Relaxed structures: amorphous In42Sn27Ge18Zr13 oxide

A learned potential made each cell by melting and quenching, and DFT then relaxed it at 0 K.

A cell of the glass, with its volume free (Ge6In16O66Sn10Zr5), relaxed in r2SCAN+rVV10:
103
Lattice="10.9982 0 0 0 10.9982 0 0 0 10.9982" pbc="T T T"
O 5.118 10.133 0.254
O 7.13 1.435 0.487
Ge 4.151 4.41 0.469
Sn 4.838 8.038 0.528
O 10.114 1.54 0.771
O 0.73 3.329 0.83
Ge 9.898 3.509 0.856
O 5.743 3.875 0.936
O 10.134 5.39 0.968
In 8.165 8.1 1.039
O 2.491 1.397 1.148
O 8.489 10.258 1.061
In 1.347 5.497 1.229
O 1.052 7.57 1.225
O 0.373 10.074 1.577
Sn 6.542 10.842 1.594
O 3.008 4.335 1.805
O 3.099 9.395 1.916
Ge 3.259 0.137 2.164
O 7.674 6.173 2.17
O 6.479 8.837 2.214
O 8.916 3.631 2.319
O 4.444 7.179 2.304
In 9.796 0.436 2.533
O 9.723 7.761 2.496
In 6.911 4.081 2.571
O 4.909 0.499 2.689
Ge 0.213 8.671 2.681
In 1.751 2.682 2.878
O 7.651 0.451 3.235
O 0.627 5.127 3.241
Zr 9.526 5.765 3.211
O 10.862 2.061 3.494
O 2.305 0.573 3.568
Zr 6.409 7.227 3.567
Sn 3.368 8.182 3.688
O 5.796 5.343 3.82
O 1.379 8.055 3.878
O 10.242 9.961 3.966
O 6.245 2.816 4.064
O 3.166 2.878 4.418
Ge 7.077 1.418 4.596
O 3.119 6.244 4.674
O 8.001 7.065 4.681
In 4.334 4.442 4.834
O 9.148 4.59 4.803
O 10.413 6.774 5.037
O 5.145 7.887 5.001
In 3.729 0.898 5.061
Sn 1.208 6.009 5.066
O 3.438 9.691 5.095
In 10.306 2.879 5.347
O 8.634 1.464 5.439
O 5.876 0.75 5.771
Sn 9.797 10.658 5.784
O 0.834 4.289 6.05
O 0.208 1.013 6.231
Zr 8.805 6.22 6.273
Sn 4.247 8.659 6.666
O 8.168 10.122 6.739
O 4.926 3.993 6.798
O 7.593 4.586 6.821
O 2.914 1.3 6.939
O 0.296 9.692 6.888
O 1.422 6.928 6.992
O 7.13 7.005 7.439
O 10.095 2.986 7.485
O 9.553 7.787 7.485
Sn 6.759 0.301 7.639
Ge 0.259 8.103 7.59
Sn 5.914 5.464 7.718
O 4.386 6.901 7.721
Zr 1.354 0.297 7.793
O 5.577 9.587 7.818
O 2.838 9.659 7.776
O 2.642 4.675 8.018
In 3.64 2.856 8.113
Zr 0.685 4.187 8.135
O 9.861 5.365 8.347
Sn 8.491 3.71 8.402
O 7.68 1.868 8.615
O 5.11 1.201 8.704
In 7.686 8.428 8.796
O 1.474 2.37 8.923
In 2.742 6.569 9.034
O 6.667 4.412 9.269
O 0.796 8.022 9.283
O 7.478 10.385 9.326
O 10.776 0.396 9.423
In 4.184 10.358 9.368
O 1.147 5.419 9.987
O 2.187 10.948 9.96
In 10.329 6.456 10.107
In 6.072 2.546 10.169
O 4.011 3.185 10.186
O 9.254 3.374 10.236
O 3.381 8.403 10.171
In 8.832 0.6 10.293
O 9.173 8.064 10.26
O 6.54 7.68 10.591
Sn 1 1.509 10.718
O 4.008 6.016 10.775
In 1.516 9.167 10.959

A cell of the glass, with its volume free (Ge7In14O63Sn10Zr4), relaxed in r2SCAN+rVV10:
98
Lattice="10.8442 0 0 0 10.8442 0 0 0 10.8442" pbc="T T T"
O 9.355 0.311 0.043
O 6.826 1.976 0.163
In 2.577 3.009 0.195
O 7.45 6.737 0.592
O 6.083 10.187 0.582
O 0.159 7.634 0.68
Sn 0.282 0.822 0.866
O 4.861 3.97 0.946
In 8.119 4.721 0.892
Zr 1.784 8.821 1.015
O 2.455 0.894 1.122
Sn 0.722 5.74 1.176
Sn 4.249 5.894 1.353
O 2.455 6.821 1.415
Ge 6.51 0.751 1.522
O 8.683 9.124 1.578
O 1.835 4.126 1.825
O 9.78 5.445 1.958
Sn 7.042 8.126 2.063
O 0.496 10.038 2.107
O 5.182 7.435 2.174
O 4.934 1.311 2.317
O 10.567 1.993 2.397
O 3.251 9.627 2.473
O 7.417 3.793 2.572
Ge 3.275 0.524 2.728
O 7.568 1.017 2.882
In 5.436 3.362 3.028
O 4.27 5.039 3.169
O 6.16 9.527 3.258
In 9.837 9.178 3.355
In 8.861 2.657 3.606
In 1.165 3.107 3.594
O 8.091 7.524 3.733
O 0.181 7.495 3.846
O 2.666 1.603 3.883
In 4.391 8.459 3.959
In 9.513 5.918 4.088
O 10.274 4.041 4.287
O 2.774 7.251 4.618
In 7.085 10.611 4.685
O 9.179 10.556 4.763
O 5.475 3.37 5.11
O 2.292 4.001 5.101
O 5.358 6.953 5.1
O 3.997 10.142 5.097
O 7.862 5.138 5.223
In 3.827 5.404 5.16
Ge 1.241 7.684 5.303
O 0.348 1.781 5.54
O 8.247 2.268 5.647
Zr 7.178 6.995 5.816
O 0.886 9.225 6.019
O 9.353 7.19 6.092
O 7.15 9.044 6.249
O 6.114 0.612 6.259
Zr 9.692 0.939 6.375
Ge 5.604 2.282 6.452
In 2.049 2.468 6.458
O 1.014 6.416 6.546
Sn 3.683 10.629 6.935
O 3.967 1.869 6.951
In 8.117 4.094 7
O 4.043 5.207 7.182
Ge 10.34 6.713 7.435
O 1.942 0.522 7.605
O 7.174 6.059 7.656
O 6.336 3.072 7.901
O 1.504 3.883 7.937
O 2.878 8.922 7.9
O 10.04 10.601 7.944
O 9.454 2.534 8.079
O 9.745 5.181 8.115
Sn 0.917 9.647 8.08
Zr 6.75 9.728 8.064
Ge 2.775 5.097 8.329
O 5.392 7.992 8.397
O 7.613 0.563 8.484
O 4.941 10.555 8.496
O 10.626 7.964 8.65
O 2.426 6.675 9.011
Ge 3.763 7.82 9.12
Sn 10.738 3.699 9.194
O 7.806 8.469 9.355
Sn 6.663 6.701 9.494
O 3.61 4.253 9.639
Sn 8.486 1.675 9.77
Sn 5.444 3.345 9.849
O 6.912 4.678 9.959
O 4.143 1.869 10.126
O 0.832 2.129 10.225
O 0.947 4.952 10.256
O 4.772 6.628 10.336
O 0.824 9.898 10.274
O 3.392 8.914 10.529
In 9.577 8.912 10.457
In 4.287 10.754 10.459
O 9.254 3.354 10.587

A cell of the glass, with its volume free (Ge7In16O66Sn9Zr5), relaxed in r2SCAN+rVV10:
103
Lattice="11.0088 0 0 0 11.0088 0 0 0 11.0088" pbc="T T T"
O 10.523 8.87 0.004
O 3.057 2.306 0.147
Sn 9.383 10.652 0.226
O 3.183 5.079 0.316
Zr 3.881 9.292 0.44
Zr 1.341 1.197 0.456
O 2.198 10.359 0.572
O 8.304 1.323 0.699
O 7.795 3.891 0.715
In 7.391 7.927 0.654
O 5.564 1.519 0.999
Ge 4.438 2.874 1.058
O 5.345 6.364 1.292
O 8.663 6.526 1.417
O 0.163 2.61 1.455
O 8.138 9.743 1.47
Sn 9.272 2.967 1.648
O 10.868 10.929 1.64
In 2.652 6.113 1.926
O 2.964 8.227 1.977
In 7.056 5.313 2.052
O 0.69 6.751 2.109
In 0.683 8.954 2.083
In 6.72 0.166 2.153
O 4.85 10.015 2.205
O 2.061 1.332 2.467
O 4.264 3.527 2.646
O 6.696 7.86 2.714
O 9.161 4.455 2.987
Sn 9.971 6.292 3.035
O 9.333 1.669 3.157
Sn 0.254 1.079 3.419
O 9.939 8.342 3.352
In 3.32 10.984 3.399
Zr 4.753 8.012 3.453
O 6.699 1.881 3.614
O 6.217 4.61 3.794
O 3.463 6.426 3.816
O 1.301 10.22 3.808
Ge 5.325 2.95 4.035
O 7.443 10.468 4.042
Sn 7.99 8.526 4.154
O 4.115 1.621 4.487
O 8.506 6.538 4.555
O 3.89 9.408 4.604
Sn 8.31 1.148 4.83
O 0.029 5.525 4.768
O 0.769 2.519 4.863
O 10.158 0.242 5.002
O 6.124 8.145 5.088
In 1.984 6.181 5.309
In 7.451 4.861 5.419
O 8.703 3.051 5.534
O 2.957 4.224 5.616
O 5.673 3.308 5.837
In 0.528 9.903 5.784
In 2.712 2.19 5.937
Zr 10.56 3.711 5.977
O 8.878 8.796 5.996
O 0.83 7.9 6.066
In 5.177 9.511 6.289
In 9.999 6.967 6.365
O 1.789 0.41 6.66
O 7.641 0.583 6.665
O 3.432 6.528 6.721
Sn 4.418 4.791 6.947
O 8.87 5.288 6.948
O 4.55 0.433 6.995
O 6.263 5.603 7.076
O 0.419 5.198 7.309
In 6.005 1.88 7.408
O 3.566 8.995 7.437
O 10.786 2.522 7.582
Zr 8.545 9.92 7.626
O 3.86 2.959 7.821
O 10.446 10.692 7.754
O 6.508 9.347 7.968
Sn 2.986 10.719 8.182
O 9.748 8.097 8.315
Ge 0.189 1.106 8.469
In 2.875 7.381 8.525
O 7.119 3.342 8.599
Sn 7.637 5.263 8.618
O 1.541 9.15 8.948
O 4.037 5.395 8.955
Ge 0.039 5.128 9.051
O 1.855 1.121 9.175
O 6.346 0.932 9.255
Ge 0.077 8.306 9.443
O 0.904 6.689 9.507
Ge 6.138 10.217 9.475
In 2.907 3.677 9.581
O 9.402 5.26 9.609
O 8.199 10.103 9.664
O 4.271 10.434 9.7
O 0.893 3.828 9.802
O 6.579 6.296 10.014
O 10.585 0.945 10.16
O 3.903 7.528 10.366
In 6.923 2.461 10.507
Ge 4.796 5.855 10.635
O 5.255 3.879 10.816
O 5.991 9.251 10.935

A cell of the glass, with its volume free (Ge6In14O63Sn10Zr5), relaxed in r2SCAN+rVV10:
98
Lattice="10.7995 0 0 0 10.7995 0 0 0 10.7995" pbc="T T T"
O 7.242 5.616 0.15
Sn 9.268 5.696 0.198
Ge 5.965 0.315 0.313
O 3.238 2.15 0.275
In 1.333 3.044 0.331
Zr 9.002 9.486 0.31
O 3.267 9.304 0.541
O 1.327 7.338 0.622
O 3.473 5.762 0.681
Zr 8.57 2.305 0.786
O 9.18 7.592 0.922
O 6.967 9.807 1.01
O 5.19 3.856 1.265
Ge 6.564 4.949 1.635
O 5.178 0.805 1.846
O 10.571 2.468 1.758
O 10.513 9.777 1.861
O 10.174 5.465 2.023
O 2.219 3.722 2.248
O 7.755 3.687 2.173
In 0.088 7.619 2.213
Ge 3.22 9.571 2.236
O 7.934 0.998 2.508
Zr 3.783 2.294 2.469
O 2.464 0.355 2.559
O 6.421 6.328 2.646
In 3.127 5.875 2.661
In 0.336 0.627 2.982
Sn 6.591 10.229 3.006
O 2.525 8.149 3.108
O 4.788 9.22 3.081
Sn 0.27 4.095 3.174
O 5.099 3.328 3.643
O 7.872 8.86 3.689
In 6.95 2.427 3.804
O 1.405 5.662 3.866
O 0.635 2.417 4.204
O 10.727 7.92 4.176
O 4.326 6.201 4.286
O 6.048 0.571 4.544
O 3.207 1.901 4.534
In 7 6.951 4.516
O 9.977 4.959 4.78
Sn 3.863 8.112 4.806
O 10.445 10.733 4.906
O 8.533 2.582 5.097
O 7.049 4.885 5.074
Sn 9.34 9.02 5.105
O 3.286 9.951 5.432
In 4.873 4.421 5.476
Sn 0.487 6.559 5.543
Ge 8.61 4.266 5.644
O 5.706 8.275 5.591
Sn 4.421 0.875 5.772
Sn 1.743 2.603 5.911
O 8.694 7.223 5.857
O 2.378 7.441 6.046
O 2.845 4.212 6.069
O 5.607 2.569 6.259
In 9.396 1.134 6.453
O 8.351 9.913 6.599
O 10.788 8.406 6.713
In 1.603 9.777 6.723
O 10.755 2.826 6.766
O 2.633 1.144 7.051
O 0.718 5.566 7.235
O 4.962 5.704 7.158
In 6.451 9.28 7.326
O 5.404 0.208 7.416
O 8.526 4.523 7.354
In 2.883 5.84 7.485
O 10.777 0.12 7.761
O 8.228 1.682 8.037
Sn 6.36 2.125 8.125
O 7.181 7.569 8.119
In 6.832 5.622 8.174
Zr 9.237 8.143 8.19
In 10.365 4.204 8.417
O 2.711 9.67 8.468
O 4.452 2.254 8.76
O 6.319 3.918 9.077
O 9.424 6.327 9.091
O 2.316 7.167 9.112
Zr 3.339 0.698 9.247
O 0.593 2.46 9.292
O 2.806 4.633 9.267
O 8.157 9.445 9.319
Ge 0.033 0.779 9.367
O 10.576 8.96 9.686
O 4.97 10.532 9.869
In 4.497 3.859 10.14
Sn 1.75 8.876 10.094
O 1.462 0.219 10.266
O 9.153 3.735 10.356
Ge 2.092 5.96 10.392
O 6.887 1.668 10.518
O 0.586 4.963 10.458
O 9.568 0.721 10.605

A cell of the glass, with its volume free (Ge6In16O66Sn10Zr5), relaxed in r2SCAN+rVV10:
103
Lattice="11.0399 0 0 0 11.0399 0 0 0 11.0399" pbc="T T T"
O 3.501 1.556 0.034
O 6.2 1.487 0.148
Ge 7.819 2.25 0.102
O 2.165 7.456 0.19
In 3.684 3.761 0.579
O 7.777 7.321 0.638
O 5.085 10.177 0.715
O 10.637 3.983 0.78
In 9.009 5.49 0.923
O 4.612 5.94 0.88
O 10.293 10.361 0.946
O 10.461 6.973 1.242
O 8.853 1.824 1.388
Zr 6.007 8.251 1.486
In 9.271 8.69 1.524
O 2.128 4.899 1.597
Sn 4.715 0.885 1.651
Sn 2.938 6.662 1.948
In 10.635 0.983 2.016
O 1.382 2.125 2.031
O 7.428 9.493 2.223
O 4.39 2.759 2.294
O 3.93 8.409 2.343
Sn 0.661 3.999 2.598
O 3.369 0.108 3.018
O 6.206 0.827 2.987
O 6.239 7.134 3.099
O 10.205 5.184 3.153
O 1.453 7.609 3.18
O 9.917 8.652 3.502
Sn 2.516 9.349 3.474
O 0.985 10.741 3.625
O 9.199 0.546 3.798
O 10.807 2.5 3.815
O 3.714 5.977 3.814
Zr 2.122 1.61 3.94
O 2.007 3.721 4.107
Sn 10.588 6.907 4.096
In 7.312 10.473 4.056
In 5.873 2.357 4.258
O 7.947 3.213 4.359
Ge 9.289 2.154 4.588
Sn 5.04 7.302 4.623
O 5.593 4.273 4.902
In 10.436 10.16 4.865
O 3.841 2.131 4.959
O 8.721 6.649 4.974
O 3.39 8.478 5.102
Zr 3.593 4.38 5.207
O 6.055 9.101 5.208
O 0.613 6.128 5.634
O 6.614 0.791 5.741
In 7.531 4.894 5.679
O 8.582 9.794 5.715
O 1.471 1.249 5.897
O 0.439 8.764 5.943
O 6.291 6.612 6.078
Sn 7.801 8.013 6.19
O 9.486 1.802 6.304
O 3.818 10.75 6.411
O 3.298 5.857 6.544
In 2.117 7.542 6.518
Sn 3.257 1.494 6.902
Sn 5.616 10.251 6.948
O 9.393 4.891 6.984
O 1.111 3.788 7.081
Ge 0.053 5.19 7.079
O 3.791 3.354 7.179
In 7.683 1.699 7.428
O 7.165 3.667 7.436
In 0.187 1.895 7.53
O 9.073 7.7 7.725
O 6.786 8.858 7.815
In 10.814 9.001 7.907
O 10.457 0.004 8.191
O 6.118 0.698 8.288
O 1.882 8.617 8.315
In 2.905 4.79 8.445
O 0.853 6.14 8.38
O 2.098 1.299 8.566
In 8.339 4.575 8.881
O 10.292 3.296 9.017
O 4.524 9.971 8.953
O 3.743 6.698 9.074
O 6.753 6.108 9.273
Zr 7.916 7.822 9.498
O 8.379 1.497 9.61
O 4.608 4.373 9.846
Zr 3.251 8.629 9.808
O 9.371 6.075 9.91
O 10.073 8.676 9.877
O 1.93 3.853 10.129
Ge 5.119 6.113 10.104
Sn 6.01 10.787 10.054
In 9.671 10.886 10.105
Ge 2.141 0.791 10.267
O 7.729 9.803 10.259
Ge 0.316 3.252 10.39
In 0.285 6.985 10.358
O 5.437 7.937 10.508
O 2.11 10.165 10.646
O 0.481 1.455 10.668
O 7.773 4.006 10.97

A cell of the glass, with its volume free (Ge7In16O66Sn10Zr4), relaxed in r2SCAN+rVV10:
103
Lattice="10.9771 0 0 0 10.9771 0 0 0 10.9771" pbc="T T T"
Sn 0.327 2.612 0.004
O 9.013 5.4 0.041
O 3.481 0.999 0.227
Zr 2.299 5.183 0.191
O 1.034 6.788 0.214
In 1.417 8.818 0.204
O 6.835 2.805 0.409
O 0.3 0.66 0.514
Ge 7.15 9.93 0.55
Ge 5.569 4.074 0.834
O 8.371 0.222 0.887
O 9.662 3.028 1.131
O 1.934 3.2 1.108
O 6.079 5.724 1.139
O 7.45 8.206 1.056
Zr 4.189 10.206 1.29
O 10.528 9.212 1.491
O 2.149 9.823 1.922
Sn 9.475 4.841 1.96
Zr 8.059 1.849 2.118
O 2.681 5.62 2.063
O 6.146 10.052 2.091
O 4.891 3.51 2.342
In 0.316 0.016 2.519
O 4.232 8.42 2.546
In 3.087 2.327 2.598
O 9.223 6.676 2.61
In 6.192 7.621 2.642
O 7.874 3.957 2.74
Ge 10.265 8.063 2.79
O 4.036 0.497 2.967
O 9.668 1.264 3.226
O 0.934 7.472 3.22
O 10.856 4.315 3.399
O 6.769 1.551 3.479
O 1.284 1.589 3.71
Sn 1.664 5.557 3.744
Sn 2.642 8.702 3.729
In 6.238 4.132 3.988
O 9.479 9.016 4.005
In 5.805 10.769 4.119
O 2.719 3.867 4.221
O 5.84 6.172 4.174
O 1.241 10.032 4.332
O 6.593 8.716 4.473
Sn 10.253 2.626 4.602
O 3.051 6.945 4.787
O 5.104 2.94 5.216
O 4.066 9.363 5.18
Ge 1.482 0.548 5.295
O 8.432 3.018 5.384
O 0.818 5.797 5.529
Sn 5.202 7.582 5.544
Ge 3.455 3.255 5.692
O 10.837 1.064 5.82
O 2.915 1.58 5.826
Zr 8.928 8.343 5.809
O 5.9 0.477 6.092
O 9.141 6.127 6.054
O 0.069 3.493 6.357
In 6.84 2.279 6.501
O 10.708 8.429 6.591
Ge 10.529 5.176 6.742
O 6.931 7.419 6.741
O 6.312 4.467 6.806
O 1.944 10.61 6.815
In 2.305 6.391 6.88
O 8.158 9.744 6.942
In 4.073 10.844 6.856
O 3.2 4.26 7.1
O 4.409 6.732 7.234
Sn 7.719 5.685 7.52
In 10.816 1.935 7.803
O 5.064 9.377 7.948
O 0.534 5.919 8.01
Sn 0.728 9.429 7.967
O 9.263 4.476 8.057
O 2.294 8.123 8.052
Sn 7.048 8.884 8.31
O 10.441 10.951 8.291
In 4.818 4.796 8.434
O 3.984 1.178 8.552
O 6.937 2.179 8.602
O 8.522 7.13 8.82
Sn 4.035 7.966 9.086
O 1.47 2.145 9.256
O 6.773 5.021 9.331
O 1.896 10.292 9.538
O 9.771 2.123 9.63
O 3.507 6.02 9.627
O 5.967 7.713 9.574
Ge 2.623 0.878 9.659
In 10.48 6.468 9.736
O 10.813 8.689 9.709
In 8.237 3.481 9.752
O 7.965 9.734 9.882
In 5.49 1.613 9.975
In 9.813 10.685 10.237
O 4.499 3.677 10.425
O 0.532 4.509 10.393
In 7.339 6.631 10.656
O 5.686 10.654 10.737
O 3.555 8.737 10.854
